Relaxed structures from a DFT study of the Mo vacancy at the coherent twin boundary on (112) in Mo (Im-3m)

They can include metastable forms and reference structures, such as a clean host or a free molecule. Learned potentials proposed many of the starting structures, and made any amorphous part.

A guest at one site (Mo167), relaxed in r2SCAN with the slip held:
167
Lattice="0 -8.9119 0 8.1861 4.4559 0 0 0 36.1514" pbc="T T T"
Mo 0.904 -6.684 1.249
Mo 3.64 -6.684 1.248
Mo 0.908 -2.228 1.249
Mo 3.634 -2.228 1.248
Mo 6.365 -2.228 1.248
Mo 6.365 2.228 1.248
Mo 0.003 -4.454 2.538
Mo 2.729 -4.455 2.531
Mo 5.459 -4.449 2.533
Mo 0.003 -0.001 2.538
Mo 2.729 -0.001 2.531
Mo 5.459 -0.007 2.533
Mo 1.826 -6.684 3.825
Mo 1.823 -2.228 3.834
Mo 4.55 -2.228 3.833
Mo 7.286 -2.228 3.834
Mo 4.551 2.228 3.831
Mo 7.278 2.228 3.822
Mo 0.921 -4.456 5.106
Mo 3.649 -4.46 5.103
Mo 6.378 -4.455 5.101
Mo 0.921 0 5.106
Mo 3.649 0.004 5.103
Mo 6.378 -0.001 5.101
Mo 0.006 -6.684 6.412
Mo 2.709 -6.684 6.399
Mo 2.708 -2.228 6.402
Mo 5.449 -2.228 6.388
Mo 5.457 2.228 6.398
Mo 8.175 2.228 6.391
Mo 4.546 -4.457 7.632
Mo 4.546 0.001 7.632
Mo 1.813 -4.476 7.657
Mo 7.293 -4.44 7.65
Mo 1.813 0.02 7.657
Mo 7.293 -0.016 7.65
Mo 3.546 -6.684 8.986
Mo 0.874 -2.228 8.986
Mo 3.682 -2.228 8.986
Mo 6.381 -2.228 8.986
Mo 6.332 2.228 8.986
Mo 1.813 -4.476 10.315
Mo 4.546 -4.457 10.34
Mo 7.293 -4.44 10.322
Mo 1.813 0.02 10.315
Mo 4.546 0.001 10.34
Mo 7.293 -0.016 10.322
Mo 0.006 -6.684 11.56
Mo 2.709 -6.684 11.573
Mo 2.708 -2.228 11.57
Mo 5.449 -2.228 11.584
Mo 5.457 2.228 11.574
Mo 8.175 2.228 11.581
Mo 0.921 -4.456 12.866
Mo 3.649 -4.46 12.869
Mo 6.378 -4.455 12.871
Mo 0.921 0 12.866
Mo 3.649 0.004 12.869
Mo 6.378 -0.001 12.871
Mo 1.826 -6.684 14.147
Mo 1.823 -2.228 14.138
Mo 4.55 -2.228 14.139
Mo 7.286 -2.228 14.138
Mo 4.551 2.228 14.141
Mo 7.278 2.228 14.15
Mo 0.003 -4.454 15.434
Mo 2.729 -4.455 15.441
Mo 5.459 -4.449 15.439
Mo 0.003 -0.001 15.434
Mo 2.729 -0.001 15.441
Mo 5.459 -0.007 15.439
Mo 0.904 -6.684 16.723
Mo 3.64 -6.684 16.724
Mo 0.908 -2.228 16.723
Mo 3.634 -2.228 16.724
Mo 6.365 -2.228 16.724
Mo 6.365 2.228 16.724
Mo 1.818 -4.456 18.01
Mo 4.547 -4.456 18.013
Mo 7.276 -4.456 18.014
Mo 1.818 0 18.01
Mo 4.547 0.001 18.013
Mo 7.276 0 18.014
Mo -0.001 -6.684 19.297
Mo 2.726 -6.684 19.298
Mo 2.727 -2.228 19.298
Mo 5.456 -2.228 19.297
Mo 5.455 2.228 19.3
Mo 8.185 2.228 19.298
Mo 0.91 -4.456 20.587
Mo 3.639 -4.456 20.586
Mo 6.367 -4.456 20.587
Mo 0.91 0 20.587
Mo 3.639 0 20.586
Mo 6.367 0 20.587
Mo 1.815 -6.684 21.878
Mo 1.814 -2.228 21.878
Mo 4.543 -2.228 21.878
Mo 7.271 -2.228 21.878
Mo 4.543 2.228 21.877
Mo 7.271 2.228 21.879
Mo 2.72 -4.456 23.16
Mo 5.449 -4.456 23.16
Mo 8.178 -4.455 23.159
Mo 2.72 0 23.16
Mo 5.449 0 23.16
Mo 8.178 -0.001 23.159
Mo 0.917 -6.684 24.448
Mo 3.646 -6.684 24.448
Mo 0.918 -2.228 24.447
Mo 3.646 -2.228 24.448
Mo 6.376 -2.228 24.448
Mo 6.375 2.228 24.448
Mo 1.818 -4.455 25.703
Mo 4.546 -4.455 25.703
Mo 7.276 -4.456 25.704
Mo 1.818 -0.001 25.703
Mo 4.546 0 25.703
Mo 7.276 0 25.704
Mo 0.02 -6.684 27.062
Mo 2.75 -6.684 27.062
Mo 0.018 -2.228 27.062
Mo 2.748 -2.228 27.062
Mo 5.476 -2.228 27.062
Mo 5.477 2.228 27.062
Mo 1.818 -4.455 28.42
Mo 4.546 -4.455 28.42
Mo 7.276 -4.456 28.419
Mo 1.818 -0.001 28.42
Mo 4.546 0 28.42
Mo 7.276 0 28.419
Mo 0.917 -6.684 29.675
Mo 3.646 -6.684 29.675
Mo 0.918 -2.228 29.676
Mo 3.646 -2.228 29.676
Mo 6.376 -2.228 29.676
Mo 6.375 2.228 29.676
Mo 2.72 -4.456 30.964
Mo 5.449 -4.456 30.964
Mo 8.178 -4.455 30.965
Mo 2.72 0 30.964
Mo 5.449 0 30.964
Mo 8.178 -0.001 30.965
Mo 1.815 -6.684 32.246
Mo 1.814 -2.228 32.245
Mo 4.543 -2.228 32.246
Mo 7.271 -2.228 32.245
Mo 4.543 2.228 32.246
Mo 7.271 2.228 32.245
Mo 0.91 -4.456 33.536
Mo 3.639 -4.456 33.537
Mo 6.367 -4.456 33.537
Mo 0.91 0 33.536
Mo 3.639 0 33.537
Mo 6.367 0 33.537
Mo -0.001 -6.684 34.826
Mo 2.726 -6.684 34.826
Mo 2.727 -2.228 34.825
Mo 5.456 -2.228 34.827
Mo 5.455 2.228 34.824
Mo 8.185 2.228 34.826
Mo 1.818 -4.456 36.113
Mo 4.547 -4.456 36.11
Mo 7.276 -4.456 36.11
Mo 1.818 0 36.113
Mo 4.547 0.001 36.11
Mo 7.276 0 36.11

A guest at one site (Mo167), relaxed in r2SCAN with the slip held:
167
Lattice="0 -8.9119 0 8.1861 4.4559 0 0 0 36.1514" pbc="T T T"
Mo 0.913 -6.682 1.256
Mo 3.641 -6.684 1.253
Mo 0.913 -2.23 1.256
Mo 3.641 -2.227 1.253
Mo 6.372 -2.233 1.253
Mo 6.372 2.233 1.253
Mo 2.728 -4.456 2.549
Mo 5.457 -4.456 2.548
Mo 2.73 0 2.533
Mo 8.183 0 2.537
Mo 0.011 0 2.555
Mo 5.452 0 2.551
Mo 1.83 -6.68 3.836
Mo 1.83 -2.232 3.836
Mo 4.557 -2.222 3.829
Mo 7.283 -2.226 3.828
Mo 4.557 2.222 3.829
Mo 7.283 2.226 3.828
Mo 0.909 -4.456 5.111
Mo 3.648 -4.456 5.117
Mo 6.376 -4.456 5.108
Mo 0.927 0 5.121
Mo 3.618 0 5.142
Mo 6.384 0 5.117
Mo 0.003 -6.713 6.395
Mo 2.713 -6.696 6.406
Mo 0.003 -2.199 6.395
Mo 2.713 -2.216 6.406
Mo 5.447 -2.227 6.387
Mo 5.447 2.227 6.387
Mo 1.813 -4.456 7.617
Mo 4.588 -4.456 7.641
Mo 7.33 -4.456 7.627
Mo 4.509 0 7.64
Mo 7.255 0 7.644
Mo 0.9 -6.695 8.982
Mo 3.629 -6.67 8.96
Mo 0.9 -2.216 8.982
Mo 3.629 -2.242 8.96
Mo 6.363 -2.229 8.985
Mo 6.363 2.229 8.985
Mo 1.831 0 10.187
Mo 1.822 -4.456 10.321
Mo 4.538 -4.456 10.337
Mo 7.282 -4.456 10.326
Mo 4.56 0 10.32
Mo 7.299 0 10.334
Mo 0.003 -6.69 11.564
Mo 2.724 -6.698 11.575
Mo 0.003 -2.222 11.564
Mo 2.724 -2.214 11.575
Mo 5.454 -2.228 11.584
Mo 5.454 2.228 11.584
Mo 0.919 0 12.836
Mo 3.64 0 12.836
Mo 0.925 -4.456 12.864
Mo 3.644 -4.456 12.859
Mo 6.376 -4.456 12.869
Mo 6.385 0 12.865
Mo 1.827 -6.685 14.138
Mo 1.827 -2.227 14.138
Mo 4.555 -2.225 14.146
Mo 7.287 -2.231 14.143
Mo 4.555 2.225 14.146
Mo 7.287 2.231 14.143
Mo 0.001 -4.456 15.437
Mo 2.729 -4.456 15.435
Mo 5.455 -4.456 15.433
Mo 0.003 0 15.435
Mo 2.723 0 15.431
Mo 5.454 0 15.429
Mo 0.909 -6.684 16.723
Mo 3.638 -6.685 16.722
Mo 0.909 -2.228 16.723
Mo 3.638 -2.227 16.722
Mo 6.369 -2.228 16.724
Mo 6.369 2.228 16.724
Mo 1.82 -4.456 18.01
Mo 4.548 -4.456 18.01
Mo 7.276 -4.456 18.008
Mo 1.821 0 18.008
Mo 4.547 0 18.008
Mo 7.274 0 18.009
Mo 0.001 -6.684 19.297
Mo 2.728 -6.684 19.296
Mo 0.001 -2.228 19.297
Mo 2.728 -2.227 19.296
Mo 5.456 -2.228 19.297
Mo 5.456 2.228 19.297
Mo 0.908 -4.456 20.585
Mo 3.637 -4.456 20.586
Mo 6.367 -4.456 20.586
Mo 0.909 0 20.586
Mo 3.638 0 20.585
Mo 6.367 0 20.585
Mo 1.813 -6.684 21.878
Mo 1.813 -2.228 21.878
Mo 4.541 -2.228 21.878
Mo 7.27 -2.228 21.878
Mo 4.541 2.228 21.878
Mo 7.27 2.228 21.878
Mo 2.717 -4.456 23.159
Mo 5.445 -4.456 23.159
Mo 8.175 -4.456 23.159
Mo 2.717 0 23.159
Mo 5.445 0 23.159
Mo 8.174 0 23.159
Mo 0.913 -6.684 24.448
Mo 3.642 -6.684 24.449
Mo 0.913 -2.228 24.448
Mo 3.642 -2.228 24.449
Mo 6.371 -2.228 24.448
Mo 6.371 2.228 24.448
Mo 1.812 -4.456 25.705
Mo 4.54 -4.456 25.705
Mo 7.269 -4.456 25.704
Mo 1.812 0 25.705
Mo 4.54 0 25.704
Mo 7.269 0 25.705
Mo 0.008 -6.684 27.063
Mo 2.736 -6.684 27.063
Mo 0.008 -2.228 27.063
Mo 2.736 -2.228 27.063
Mo 5.466 -2.228 27.064
Mo 5.466 2.228 27.064
Mo 1.811 -4.456 28.422
Mo 4.54 -4.456 28.423
Mo 7.269 -4.456 28.421
Mo 1.811 0 28.424
Mo 4.542 0 28.422
Mo 7.269 0 28.424
Mo 0.914 -6.685 29.679
Mo 3.643 -6.684 29.679
Mo 0.914 -2.227 29.679
Mo 3.643 -2.228 29.679
Mo 6.371 -2.228 29.679
Mo 6.371 2.228 29.679
Mo 2.718 -4.456 30.969
Mo 5.447 -4.456 30.967
Mo 8.175 -4.456 30.97
Mo 2.719 0 30.968
Mo 5.446 0 30.969
Mo 8.175 0 30.969
Mo 1.814 -6.684 32.249
Mo 1.814 -2.228 32.249
Mo 7.271 -2.228 32.249
Mo 7.271 2.228 32.249
Mo 4.543 -2.229 32.251
Mo 4.543 2.229 32.251
Mo 0.91 -4.456 33.543
Mo 3.639 -4.456 33.541
Mo 6.368 -4.456 33.544
Mo 0.911 0 33.541
Mo 3.637 0 33.544
Mo 6.368 0 33.541
Mo 0.002 -6.683 34.83
Mo 2.729 -6.685 34.832
Mo 0.002 -2.228 34.83
Mo 2.729 -2.227 34.832
Mo 5.458 -2.227 34.83
Mo 5.458 2.227 34.83
Mo 1.822 -4.456 36.119
Mo 4.547 -4.456 36.121
Mo 7.276 -4.456 36.119
Mo 1.818 0 36.123
Mo 4.551 0 36.118
Mo 7.276 0 36.12

A guest at one site (Mo167), relaxed in r2SCAN with the slip held:
167
Lattice="0 -8.9119 0 8.1861 4.4559 0 0 0 36.1514" pbc="T T T"
Mo 0.911 -6.684 1.244
Mo 6.365 2.228 1.246
Mo 3.634 -6.684 1.257
Mo 0.907 -2.228 1.254
Mo 3.637 -2.228 1.258
Mo 6.375 -2.228 1.269
Mo 0.005 -4.453 2.539
Mo 2.733 -4.46 2.529
Mo 5.457 -4.458 2.532
Mo 0.005 -0.003 2.539
Mo 2.733 0.004 2.529
Mo 5.457 0.002 2.532
Mo 1.81 -6.684 3.843
Mo 1.822 -2.228 3.83
Mo 4.553 -2.228 3.828
Mo 7.29 -2.228 3.838
Mo 4.569 2.228 3.831
Mo 7.274 2.228 3.822
Mo 0.919 -4.455 5.1
Mo 3.646 -4.46 5.094
Mo 6.393 -4.428 5.108
Mo 0.919 -0.001 5.1
Mo 3.646 0.004 5.094
Mo 6.393 -0.028 5.108
Mo 2.701 -6.684 6.373
Mo 2.738 -2.228 6.384
Mo 5.458 -2.228 6.379
Mo 5.445 2.228 6.386
Mo 8.178 2.228 6.375
Mo 1.811 -4.477 7.602
Mo 4.566 -4.453 7.628
Mo 7.301 -4.424 7.617
Mo 1.811 0.021 7.602
Mo 4.566 -0.003 7.628
Mo 7.301 -0.032 7.617
Mo 0.896 -6.684 8.941
Mo 3.632 -6.684 8.973
Mo 0.897 -2.228 8.968
Mo 3.614 -2.228 8.979
Mo 6.354 -2.228 8.97
Mo 6.36 2.228 8.968
Mo 1.816 -4.464 10.322
Mo 4.547 -4.458 10.338
Mo 7.277 -4.462 10.319
Mo 1.816 0.009 10.322
Mo 4.547 0.002 10.338
Mo 7.277 0.006 10.319
Mo 2.716 -6.684 11.577
Mo 2.713 -2.228 11.58
Mo 5.45 -2.228 11.585
Mo 8.171 -2.228 11.565
Mo 5.449 2.228 11.584
Mo 8.179 2.228 11.574
Mo 0.916 -4.458 12.865
Mo 3.645 -4.455 12.868
Mo 6.377 -4.455 12.867
Mo 0.916 0.003 12.865
Mo 3.645 -0.001 12.868
Mo 6.377 0 12.867
Mo 1.82 -6.684 14.145
Mo 1.822 -2.228 14.148
Mo 4.551 -2.228 14.147
Mo 7.282 -2.228 14.147
Mo 4.55 2.228 14.15
Mo 7.28 2.228 14.148
Mo 2.727 -4.455 15.441
Mo 5.456 -4.455 15.441
Mo 8.184 -4.456 15.442
Mo 2.727 -0.001 15.441
Mo 5.456 -0.001 15.441
Mo 8.184 0 15.442
Mo 0.91 -6.684 16.728
Mo 3.638 -6.684 16.728
Mo 0.908 -2.228 16.728
Mo 3.637 -2.228 16.729
Mo 6.366 -2.228 16.729
Mo 6.366 2.228 16.729
Mo 1.82 -4.456 18.015
Mo 4.549 -4.456 18.015
Mo 7.277 -4.455 18.015
Mo 1.82 0 18.015
Mo 4.549 0 18.015
Mo 7.277 -0.001 18.015
Mo 0.002 -6.684 19.301
Mo 2.731 -6.684 19.301
Mo 0.002 -2.228 19.301
Mo 2.73 -2.228 19.3
Mo 5.459 -2.228 19.301
Mo 5.459 2.228 19.301
Mo 0.912 -4.456 20.589
Mo 3.641 -4.456 20.589
Mo 6.37 -4.456 20.59
Mo 0.912 0 20.589
Mo 3.641 0 20.589
Mo 6.37 0 20.59
Mo 1.816 -6.684 21.881
Mo 1.817 -2.228 21.881
Mo 4.545 -2.228 21.881
Mo 7.274 -2.228 21.882
Mo 4.545 2.228 21.881
Mo 7.274 2.228 21.881
Mo 2.722 -4.456 23.162
Mo 5.451 -4.456 23.162
Mo 8.179 -4.456 23.163
Mo 2.722 0 23.162
Mo 5.451 0 23.162
Mo 8.179 0 23.163
Mo 0.919 -6.684 24.451
Mo 3.647 -6.684 24.451
Mo 0.919 -2.228 24.451
Mo 3.647 -2.228 24.451
Mo 6.376 -2.228 24.451
Mo 6.375 2.228 24.451
Mo 1.818 -4.456 25.707
Mo 4.546 -4.456 25.707
Mo 7.275 -4.456 25.707
Mo 1.818 0 25.707
Mo 4.546 0 25.707
Mo 7.275 0 25.707
Mo 0.012 -6.684 27.064
Mo 2.742 -6.684 27.064
Mo 0.013 -2.228 27.065
Mo 2.741 -2.228 27.064
Mo 5.47 -2.228 27.065
Mo 5.471 2.228 27.065
Mo 1.812 -4.456 28.423
Mo 4.541 -4.455 28.423
Mo 7.269 -4.455 28.424
Mo 1.812 0.001 28.423
Mo 4.541 -0.001 28.423
Mo 7.269 -0.001 28.424
Mo 0.914 -6.684 29.68
Mo 3.641 -6.684 29.68
Mo 0.913 -2.228 29.679
Mo 3.641 -2.228 29.679
Mo 6.37 -2.228 29.68
Mo 6.37 2.228 29.679
Mo 2.717 -4.456 30.968
Mo 5.444 -4.456 30.967
Mo 8.174 -4.456 30.967
Mo 2.717 0 30.968
Mo 5.444 0 30.967
Mo 8.174 0 30.967
Mo 1.809 -6.684 32.248
Mo 1.81 -2.228 32.248
Mo 7.268 -2.228 32.248
Mo 4.54 2.228 32.247
Mo 7.268 2.228 32.249
Mo 4.541 -2.228 32.251
Mo 0.908 -4.457 33.54
Mo 3.635 -4.456 33.539
Mo 6.366 -4.457 33.538
Mo 0.908 0.001 33.54
Mo 3.635 0.001 33.539
Mo 6.366 0.001 33.538
Mo 2.73 -6.684 34.83
Mo 0 -2.228 34.829
Mo 2.725 -2.228 34.83
Mo 5.454 -2.228 34.829
Mo 8.18 -2.228 34.833
Mo 5.455 2.228 34.83
Mo 1.821 -4.457 36.114
Mo 4.553 -4.451 36.114
Mo 7.278 -4.456 36.119
Mo 1.821 0.001 36.114
Mo 4.553 -0.005 36.114
Mo 7.278 0 36.119

A guest at one site (Mo167), relaxed in r2SCAN with the slip held:
167
Lattice="0 -8.9119 0 8.1861 4.4559 0 0 0 36.1514" pbc="T T T"
Mo 3.622 -6.684 1.233
Mo 0.91 -2.228 1.235
Mo 3.658 -2.228 1.239
Mo 6.386 -2.228 1.234
Mo 6.346 2.228 1.226
Mo 0.003 -4.456 2.502
Mo 2.714 -4.482 2.501
Mo 5.465 -4.453 2.516
Mo 0.003 0 2.502
Mo 2.714 0.026 2.501
Mo 5.465 -0.003 2.516
Mo 1.813 -6.684 3.779
Mo 1.832 -2.228 3.798
Mo 4.538 -2.228 3.793
Mo 7.299 -2.228 3.772
Mo 4.552 2.228 3.793
Mo 7.285 2.228 3.785
Mo 0.913 -4.455 5.067
Mo 3.646 -4.454 5.075
Mo 6.373 -4.452 5.077
Mo 0.913 -0.001 5.067
Mo 3.646 -0.002 5.075
Mo 6.373 -0.004 5.077
Mo 2.712 -6.684 6.342
Mo 5.452 2.228 6.348
Mo 2.721 -2.228 6.363
Mo 5.456 -2.228 6.351
Mo 8.175 -2.228 6.363
Mo 8.181 2.228 6.355
Mo 1.821 -4.456 7.609
Mo 4.545 -4.46 7.613
Mo 7.278 -4.457 7.616
Mo 1.821 0 7.609
Mo 4.545 0.004 7.613
Mo 7.278 0.001 7.616
Mo 0.904 -6.684 8.97
Mo 3.632 -6.684 8.967
Mo 0.902 -2.228 8.974
Mo 3.63 -2.228 8.971
Mo 6.358 -2.228 8.97
Mo 6.36 2.228 8.972
Mo 1.826 -4.456 10.331
Mo 4.557 -4.456 10.333
Mo 7.284 -4.455 10.332
Mo 1.826 0 10.331
Mo 4.557 0 10.333
Mo 7.284 -0.001 10.332
Mo 2.724 -6.684 11.583
Mo 2.725 -2.228 11.586
Mo 5.453 -2.228 11.586
Mo 8.181 -2.228 11.586
Mo 5.453 2.228 11.585
Mo 8.181 2.228 11.587
Mo 0.921 -4.456 12.874
Mo 3.65 -4.456 12.874
Mo 6.378 -4.456 12.876
Mo 0.921 0 12.874
Mo 3.65 0 12.874
Mo 6.378 0 12.876
Mo 1.825 -6.684 14.155
Mo 1.825 -2.228 14.155
Mo 4.553 -2.228 14.155
Mo 7.282 -2.228 14.155
Mo 4.553 2.228 14.155
Mo 7.282 2.228 14.155
Mo 0 -4.456 15.448
Mo 2.728 -4.456 15.448
Mo 5.457 -4.456 15.448
Mo 0 0 15.448
Mo 2.728 0 15.448
Mo 5.457 0 15.448
Mo 0.909 -6.684 16.736
Mo 3.638 -6.684 16.736
Mo 0.909 -2.228 16.736
Mo 3.638 -2.228 16.736
Mo 6.366 -2.228 16.736
Mo 6.367 2.228 16.736
Mo 1.819 -4.456 18.022
Mo 4.548 -4.456 18.022
Mo 7.277 -4.456 18.022
Mo 1.819 0 18.022
Mo 4.548 0 18.022
Mo 7.277 0 18.022
Mo 0 -6.684 19.308
Mo 2.729 -6.684 19.308
Mo 0 -2.228 19.308
Mo 2.729 -2.228 19.308
Mo 5.457 -2.228 19.308
Mo 5.458 2.228 19.308
Mo 0.91 -4.456 20.597
Mo 3.639 -4.456 20.596
Mo 6.367 -4.456 20.596
Mo 0.91 0 20.597
Mo 3.639 0 20.596
Mo 6.367 0 20.596
Mo 1.813 -6.684 21.889
Mo 1.813 -2.228 21.889
Mo 4.542 -2.228 21.889
Mo 7.271 -2.228 21.889
Mo 4.542 2.228 21.889
Mo 7.27 2.228 21.889
Mo 2.717 -4.456 23.17
Mo 5.446 -4.456 23.169
Mo 8.175 -4.456 23.169
Mo 2.717 0 23.17
Mo 5.446 0 23.169
Mo 8.175 0 23.169
Mo 0.913 -6.684 24.459
Mo 3.642 -6.684 24.458
Mo 0.913 -2.228 24.458
Mo 3.642 -2.228 24.458
Mo 6.371 -2.228 24.459
Mo 6.372 2.228 24.458
Mo 1.812 -4.456 25.714
Mo 4.541 -4.456 25.713
Mo 7.269 -4.456 25.714
Mo 1.812 0 25.714
Mo 4.541 0 25.713
Mo 7.269 0 25.714
Mo 0.007 -6.684 27.073
Mo 2.734 -6.684 27.071
Mo 0.008 -2.228 27.074
Mo 2.737 -2.228 27.072
Mo 5.466 -2.228 27.072
Mo 5.464 2.228 27.071
Mo 1.813 -4.457 28.431
Mo 4.542 -4.457 28.427
Mo 7.271 -4.456 28.429
Mo 1.813 0.001 28.431
Mo 4.542 0.001 28.427
Mo 7.271 0 28.429
Mo 0.911 -6.684 29.69
Mo 3.647 -6.684 29.688
Mo 0.917 -2.228 29.687
Mo 3.643 -2.228 29.687
Mo 6.371 -2.228 29.689
Mo 6.373 2.228 29.689
Mo 2.722 -4.456 30.973
Mo 5.453 -4.451 30.975
Mo 8.18 -4.456 30.978
Mo 2.722 0 30.973
Mo 5.453 -0.005 30.975
Mo 8.18 0 30.978
Mo 1.818 -6.684 32.25
Mo 1.815 -2.228 32.26
Mo 4.542 -2.228 32.265
Mo 7.281 -2.228 32.274
Mo 4.54 2.228 32.262
Mo 7.273 2.228 32.251
Mo 0.916 -4.453 33.549
Mo 3.644 -4.46 33.539
Mo 6.368 -4.459 33.541
Mo 0.916 -0.003 33.549
Mo 3.644 0.004 33.539
Mo 6.368 0.003 33.541
Mo 0.013 -6.684 34.843
Mo 2.724 -2.228 34.842
Mo 5.457 -2.228 34.832
Mo 5.473 2.228 34.832
Mo 8.179 2.228 34.827
Mo 2.711 -6.684 34.853
Mo 1.815 -4.46 36.116
Mo 4.542 -4.458 36.103
Mo 7.294 -4.427 36.12
Mo 1.815 0.004 36.116
Mo 4.542 0.002 36.103
Mo 7.294 -0.029 36.12

A guest at one site (Mo167), relaxed in r2SCAN with the slip held:
167
Lattice="0 -8.9119 0 8.1861 4.4559 0 0 0 36.1514" pbc="T T T"
Mo 0.913 -6.685 1.217
Mo 3.621 -6.711 1.213
Mo 0.913 -2.227 1.217
Mo 3.621 -2.201 1.213
Mo 6.374 -2.231 1.229
Mo 6.374 2.231 1.229
Mo 0.004 -4.456 2.495
Mo 2.736 -4.456 2.508
Mo 5.442 -4.456 2.503
Mo 0.017 0 2.481
Mo 2.712 0 2.491
Mo 5.457 0 2.501
Mo 1.818 -6.682 3.788
Mo 1.818 -2.229 3.788
Mo 4.552 -2.23 3.796
Mo 7.276 -2.231 3.798
Mo 4.552 2.23 3.796
Mo 7.276 2.231 3.798
Mo 0.919 -4.456 5.067
Mo 3.646 -4.456 5.076
Mo 6.38 -4.456 5.066
Mo 0.914 0 5.075
Mo 3.643 0 5.052
Mo 6.377 0 5.063
Mo 2.719 -6.684 6.356
Mo 2.719 -2.228 6.356
Mo 5.446 -2.224 6.361
Mo 8.177 -2.228 6.362
Mo 5.446 2.224 6.361
Mo 8.177 2.228 6.362
Mo 1.822 -4.456 7.616
Mo 4.553 -4.456 7.613
Mo 7.279 -4.456 7.614
Mo 1.83 0 7.607
Mo 4.552 0 7.616
Mo 7.281 0 7.615
Mo 0.903 -6.685 8.974
Mo 3.631 -6.684 8.976
Mo 0.903 -2.227 8.974
Mo 3.631 -2.228 8.976
Mo 6.36 -2.228 8.976
Mo 6.36 2.228 8.976
Mo 1.829 -4.456 10.335
Mo 4.556 -4.456 10.332
Mo 7.284 -4.456 10.334
Mo 1.827 0 10.331
Mo 4.558 0 10.333
Mo 7.288 0 10.334
Mo 2.726 -6.685 11.587
Mo 2.726 -2.227 11.587
Mo 5.454 -2.228 11.589
Mo 8.183 -2.228 11.588
Mo 5.454 2.228 11.589
Mo 8.183 2.228 11.588
Mo 0.923 -4.456 12.877
Mo 3.651 -4.456 12.877
Mo 6.379 -4.456 12.877
Mo 0.923 0 12.877
Mo 3.65 0 12.877
Mo 6.38 0 12.877
Mo 1.826 -6.684 14.157
Mo 1.826 -2.228 14.157
Mo 4.554 -2.228 14.157
Mo 7.283 -2.228 14.157
Mo 4.554 2.228 14.157
Mo 7.283 2.228 14.157
Mo 0 -4.456 15.45
Mo 2.729 -4.456 15.45
Mo 5.458 -4.456 15.45
Mo 0 0 15.449
Mo 2.729 0 15.45
Mo 5.458 0 15.45
Mo 0.91 -6.684 16.738
Mo 3.638 -6.684 16.738
Mo 0.91 -2.228 16.738
Mo 3.638 -2.228 16.738
Mo 6.367 -2.228 16.738
Mo 6.367 2.228 16.738
Mo 1.819 -4.456 18.024
Mo 4.548 -4.456 18.024
Mo 7.276 -4.456 18.024
Mo 1.819 0 18.024
Mo 4.548 0 18.024
Mo 7.277 0 18.024
Mo 0 -6.684 19.31
Mo 2.729 -6.684 19.31
Mo 0 -2.228 19.31
Mo 2.729 -2.228 19.31
Mo 5.457 -2.228 19.31
Mo 5.457 2.228 19.31
Mo 0.91 -4.456 20.598
Mo 3.638 -4.456 20.598
Mo 6.367 -4.456 20.598
Mo 0.909 0 20.598
Mo 3.638 0 20.598
Mo 6.367 0 20.598
Mo 1.813 -6.684 21.891
Mo 1.813 -2.228 21.891
Mo 4.541 -2.228 21.89
Mo 7.27 -2.228 21.891
Mo 4.541 2.228 21.89
Mo 7.27 2.228 21.891
Mo 2.716 -4.456 23.17
Mo 5.445 -4.456 23.171
Mo 8.174 -4.456 23.171
Mo 2.716 0 23.171
Mo 5.445 0 23.171
Mo 8.174 0 23.171
Mo 0.912 -6.685 24.46
Mo 3.642 -6.684 24.46
Mo 0.912 -2.227 24.46
Mo 3.642 -2.228 24.46
Mo 6.37 -2.228 24.459
Mo 6.37 2.228 24.459
Mo 1.809 -4.456 25.713
Mo 4.537 -4.456 25.714
Mo 7.266 -4.456 25.714
Mo 1.811 0 25.716
Mo 4.54 0 25.714
Mo 7.268 0 25.715
Mo 0.007 -6.684 27.071
Mo 2.735 -6.685 27.074
Mo 0.007 -2.228 27.071
Mo 2.735 -2.227 27.074
Mo 5.464 -2.228 27.071
Mo 5.464 2.228 27.071
Mo 1.816 -4.456 28.432
Mo 4.544 -4.456 28.432
Mo 7.272 -4.456 28.432
Mo 1.809 0 28.441
Mo 4.546 0 28.434
Mo 7.271 0 28.435
Mo 0.92 -6.684 29.692
Mo 3.647 -6.684 29.686
Mo 0.92 -2.228 29.692
Mo 3.647 -2.228 29.686
Mo 6.378 -2.232 29.687
Mo 6.378 2.232 29.687
Mo 2.719 -4.456 30.98
Mo 5.448 -4.456 30.984
Mo 8.182 -4.456 30.996
Mo 2.724 0 30.973
Mo 5.445 0 30.982
Mo 8.179 0 30.971
Mo 4.548 -2.225 32.249
Mo 4.548 2.225 32.249
Mo 1.82 -6.682 32.259
Mo 1.82 -2.229 32.259
Mo 7.272 -2.226 32.252
Mo 7.272 2.226 32.252
Mo 0.902 -4.456 33.54
Mo 6.367 -4.456 33.547
Mo 6.382 0 33.544
Mo 3.634 -4.456 33.553
Mo 0.926 0 33.556
Mo 3.621 0 33.566
Mo 0.017 -6.711 34.834
Mo 2.725 -6.685 34.831
Mo 0.017 -2.201 34.834
Mo 2.725 -2.227 34.831
Mo 5.45 -2.225 34.819
Mo 5.45 2.225 34.819
Mo 1.819 -4.456 36.1
Mo 4.569 -4.456 36.105
Mo 7.295 -4.456 36.1
Mo 4.529 0 36.099
Mo 7.255 0 36.094
